Relaxed structures from a DFT study of SiH adsorbed on Si-terminated tetragonal WSi2(112)

They can include metastable forms and reference structures, such as a clean host or a free molecule. Learned potentials proposed many of the starting structures, and made any amorphous part.

A slab (HSi61W24), relaxed in rev-vdW-DF2 with the first 48 atoms held:
86
Lattice="12.8777 0 0 -3.2607 9.6582 0 0 0 25" pbc="T T F"
Si 3.079 3.092 6
Si 9.518 3.092 6
Si -0.154 6.311 6
Si 6.285 6.311 6
Si 3.051 9.531 6
Si 9.49 9.531 6
Si 5.51 2.3 6.67
Si 11.949 2.3 6.67
Si 2.276 5.519 6.67
Si 8.715 5.519 6.67
Si -0.957 8.739 6.67
Si 5.482 8.739 6.67
W 1.479 1.485 7.322
W 7.918 1.485 7.322
W 4.685 4.705 7.322
W 11.124 4.705 7.322
W 1.451 7.924 7.322
W 7.89 7.924 7.322
Si 3.887 0.671 7.973
Si 10.326 0.671 7.973
Si 0.654 3.89 7.973
Si 7.093 3.89 7.973
Si 3.86 7.109 7.973
Si 10.299 7.109 7.973
Si 3.085 3.098 8.643
Si 9.524 3.098 8.643
Si -0.148 6.317 8.643
Si 6.29 6.317 8.643
Si 3.057 9.537 8.643
Si 9.496 9.537 8.643
W 5.493 2.283 9.294
W 11.932 2.283 9.294
W 2.26 5.503 9.294
W 8.699 5.503 9.294
W -0.973 8.722 9.294
W 5.465 8.722 9.294
Si 1.462 1.468 9.946
Si 7.901 1.468 9.946
Si 4.668 4.688 9.946
Si 11.107 4.688 9.946
Si 1.435 7.907 9.946
Si 7.874 7.907 9.946
Si 3.893 0.676 10.616
Si 10.332 0.676 10.616
Si 0.66 3.896 10.616
Si 7.099 3.896 10.616
Si 3.866 7.115 10.616
Si 10.304 7.115 10.616
W 3.072 3.09 11.276
W 9.509 3.094 11.264
W -0.149 6.309 11.281
W 6.276 6.314 11.278
W 3.049 9.527 11.264
W 9.504 9.52 11.343
Si 5.503 2.306 11.876
Si 11.951 2.297 11.886
Si 2.268 5.509 11.882
Si 8.704 5.507 11.867
Si 5.474 8.732 11.881
Si -0.972 8.732 11.982
Si 1.474 7.912 12.632
Si 7.868 1.464 12.743
Si 4.659 4.674 12.749
Si 11.08 4.694 12.724
Si 7.851 7.928 12.749
Si 1.489 1.48 12.758
W 3.948 0.703 13.175
W 10.316 0.722 13.165
W 0.687 3.929 13.185
W 7.111 3.918 13.18
W 3.88 7.146 13.189
W 10.323 7.095 13.207
Si 12.605 0.042 13.939
Si 3.075 3.047 13.894
Si 9.451 3.1 13.873
Si -0.182 6.266 13.895
Si 6.231 6.334 13.893
Si 3.014 9.512 13.884
Si 8.58 5.707 14.346
Si 5.567 2.343 14.386
Si 11.771 2.613 14.4
Si 2.456 5.444 14.389
Si 5.397 8.954 14.399
Si -0.417 8.561 14.582
Si -2.528 8.303 15.44
H 9.744 8.174 16.803

A slab (HSi61W24), relaxed in rev-vdW-DF2 with the first 48 atoms held:
86
Lattice="12.8777 0 0 -3.2607 9.6582 0 0 0 25" pbc="T T F"
Si 3.079 3.092 6
Si 9.518 3.092 6
Si -0.154 6.311 6
Si 6.285 6.311 6
Si 3.051 9.531 6
Si 9.49 9.531 6
Si 5.51 2.3 6.67
Si 11.949 2.3 6.67
Si 2.276 5.519 6.67
Si 8.715 5.519 6.67
Si -0.957 8.739 6.67
Si 5.482 8.739 6.67
W 1.479 1.485 7.322
W 7.918 1.485 7.322
W 4.685 4.705 7.322
W 11.124 4.705 7.322
W 1.451 7.924 7.322
W 7.89 7.924 7.322
Si 3.887 0.671 7.973
Si 10.326 0.671 7.973
Si 0.654 3.89 7.973
Si 7.093 3.89 7.973
Si 3.86 7.109 7.973
Si 10.299 7.109 7.973
Si 3.085 3.098 8.643
Si 9.524 3.098 8.643
Si -0.148 6.317 8.643
Si 6.29 6.317 8.643
Si 3.057 9.537 8.643
Si 9.496 9.537 8.643
W 5.493 2.283 9.294
W 11.932 2.283 9.294
W 2.26 5.503 9.294
W 8.699 5.503 9.294
W -0.973 8.722 9.294
W 5.465 8.722 9.294
Si 1.462 1.468 9.946
Si 7.901 1.468 9.946
Si 4.668 4.688 9.946
Si 11.107 4.688 9.946
Si 1.435 7.907 9.946
Si 7.874 7.907 9.946
Si 3.893 0.676 10.616
Si 10.332 0.676 10.616
Si 0.66 3.896 10.616
Si 7.099 3.896 10.616
Si 3.866 7.115 10.616
Si 10.304 7.115 10.616
W 3.072 3.09 11.283
W 9.513 3.089 11.278
W -0.164 6.311 11.281
W 6.294 6.31 11.295
W 3.051 9.538 11.293
W 9.49 9.521 11.301
Si 5.512 2.295 11.886
Si 11.93 2.302 11.897
Si 2.265 5.519 11.878
Si 8.715 5.498 11.9
Si -0.969 8.741 11.894
Si 5.472 8.725 11.931
Si 7.916 7.874 12.537
Si 1.486 1.482 12.721
Si 7.898 1.483 12.719
Si 4.644 4.677 12.726
Si 1.413 7.882 12.732
Si 11.108 4.66 12.75
W 3.911 0.719 13.189
W 10.379 0.67 13.177
W 0.686 3.944 13.182
W 7.133 3.929 13.198
W 3.872 7.13 13.169
W 10.329 7.143 13.185
Si 9.537 3.001 13.911
Si 3.046 3.091 13.906
Si -0.166 6.276 13.903
Si 6.218 6.286 13.92
Si 2.93 9.499 13.892
Si 9.531 9.511 13.916
Si -0.643 2.202 14.412
Si 5.439 2.525 14.397
Si 9.056 5.329 14.409
Si 2.381 5.551 14.394
Si -0.718 8.644 14.418
Si 5.169 9.073 14.5
Si 7.364 8.344 14.906
H 7.968 8.206 16.269

A slab (HSi61W24), relaxed in rev-vdW-DF2 with the first 48 atoms held:
86
Lattice="12.8777 0 0 -3.2607 9.6582 0 0 0 25" pbc="T T F"
Si 3.079 3.092 6
Si 9.518 3.092 6
Si -0.154 6.311 6
Si 6.285 6.311 6
Si 3.051 9.531 6
Si 9.49 9.531 6
Si 5.51 2.3 6.67
Si 11.949 2.3 6.67
Si 2.276 5.519 6.67
Si 8.715 5.519 6.67
Si -0.957 8.739 6.67
Si 5.482 8.739 6.67
W 1.479 1.485 7.322
W 7.918 1.485 7.322
W 4.685 4.705 7.322
W 11.124 4.705 7.322
W 1.451 7.924 7.322
W 7.89 7.924 7.322
Si 3.887 0.671 7.973
Si 10.326 0.671 7.973
Si 0.654 3.89 7.973
Si 7.093 3.89 7.973
Si 3.86 7.109 7.973
Si 10.299 7.109 7.973
Si 3.085 3.098 8.643
Si 9.524 3.098 8.643
Si -0.148 6.317 8.643
Si 6.29 6.317 8.643
Si 3.057 9.537 8.643
Si 9.496 9.537 8.643
W 5.493 2.283 9.294
W 11.932 2.283 9.294
W 2.26 5.503 9.294
W 8.699 5.503 9.294
W -0.973 8.722 9.294
W 5.465 8.722 9.294
Si 1.462 1.468 9.946
Si 7.901 1.468 9.946
Si 4.668 4.688 9.946
Si 11.107 4.688 9.946
Si 1.435 7.907 9.946
Si 7.874 7.907 9.946
Si 3.893 0.676 10.616
Si 10.332 0.676 10.616
Si 0.66 3.896 10.616
Si 7.099 3.896 10.616
Si 3.866 7.115 10.616
Si 10.304 7.115 10.616
W 3.076 3.088 11.273
W 9.513 3.092 11.303
W -0.164 6.312 11.276
W 6.293 6.31 11.297
W 3.058 9.537 11.293
W 9.489 9.524 11.28
Si 5.492 2.292 11.895
Si 11.951 2.288 11.897
Si 2.272 5.514 11.879
Si 8.71 5.516 11.9
Si -0.961 8.735 11.886
Si 5.471 8.724 11.929
Si 7.876 1.506 12.523
Si 4.629 4.671 12.731
Si 11.134 4.711 12.726
Si 1.405 7.889 12.745
Si 7.882 7.91 12.73
Si 1.454 1.459 12.759
W 3.938 0.696 13.193
W 10.335 0.722 13.183
W 0.697 3.928 13.181
W 7.136 3.908 13.192
W 3.888 7.122 13.172
W 10.319 7.152 13.191
Si 3.017 3.095 13.894
Si 9.558 3.112 13.912
Si 6.253 6.191 13.893
Si -0.19 6.324 13.902
Si 3.023 9.454 13.916
Si 9.458 9.542 13.908
Si 12.009 2.405 14.428
Si 5.342 2.581 14.412
Si 8.86 5.514 14.438
Si 2.204 5.73 14.392
Si -0.988 8.903 14.404
Si 5.823 8.441 14.502
Si 8.308 0.978 14.896
H 8.198 1.558 16.271

A slab (HSi61W24), relaxed in rev-vdW-DF2 with the first 48 atoms held:
86
Lattice="12.8777 0 0 -3.2607 9.6582 0 0 0 25" pbc="T T F"
Si 3.079 3.092 6
Si 9.518 3.092 6
Si -0.154 6.311 6
Si 6.285 6.311 6
Si 3.051 9.531 6
Si 9.49 9.531 6
Si 5.51 2.3 6.67
Si 11.949 2.3 6.67
Si 2.276 5.519 6.67
Si 8.715 5.519 6.67
Si -0.957 8.739 6.67
Si 5.482 8.739 6.67
W 1.479 1.485 7.322
W 7.918 1.485 7.322
W 4.685 4.705 7.322
W 11.124 4.705 7.322
W 1.451 7.924 7.322
W 7.89 7.924 7.322
Si 3.887 0.671 7.973
Si 10.326 0.671 7.973
Si 0.654 3.89 7.973
Si 7.093 3.89 7.973
Si 3.86 7.109 7.973
Si 10.299 7.109 7.973
Si 3.085 3.098 8.643
Si 9.524 3.098 8.643
Si -0.148 6.317 8.643
Si 6.29 6.317 8.643
Si 3.057 9.537 8.643
Si 9.496 9.537 8.643
W 5.493 2.283 9.294
W 11.932 2.283 9.294
W 2.26 5.503 9.294
W 8.699 5.503 9.294
W -0.973 8.722 9.294
W 5.465 8.722 9.294
Si 1.462 1.468 9.946
Si 7.901 1.468 9.946
Si 4.668 4.688 9.946
Si 11.107 4.688 9.946
Si 1.435 7.907 9.946
Si 7.874 7.907 9.946
Si 3.893 0.676 10.616
Si 10.332 0.676 10.616
Si 0.66 3.896 10.616
Si 7.099 3.896 10.616
Si 3.866 7.115 10.616
Si 10.304 7.115 10.616
W 3.093 3.081 11.343
W 9.515 3.088 11.265
W -0.163 6.314 11.264
W 6.279 6.309 11.276
W 3.056 9.528 11.281
W 9.482 9.533 11.279
Si 11.941 2.292 11.881
Si 2.278 5.517 11.885
Si 8.708 5.525 11.876
Si -0.967 8.725 11.866
Si 5.475 8.728 11.882
Si 5.495 2.293 11.982
Si 7.94 1.472 12.631
Si 1.44 1.489 12.749
Si 11.074 4.683 12.74
Si 1.409 7.913 12.725
Si 7.865 7.893 12.749
Si 4.694 4.7 12.758
W 3.912 0.655 13.207
W 10.346 0.709 13.19
W 0.643 3.941 13.165
W 7.153 3.923 13.176
W 3.893 7.148 13.184
W 10.316 7.138 13.18
Si 9.48 3.072 13.883
Si 2.935 3.263 13.939
Si -0.22 6.319 13.873
Si 6.28 6.266 13.895
Si 3.025 9.483 13.896
Si 9.435 9.552 13.893
Si -1.093 8.929 14.344
Si 11.865 2.515 14.399
Si 8.782 5.554 14.385
Si 2.102 5.83 14.4
Si 5.663 8.661 14.388
Si 6.048 2.121 14.582
Si 3.936 1.862 15.44
H 3.327 1.733 16.801
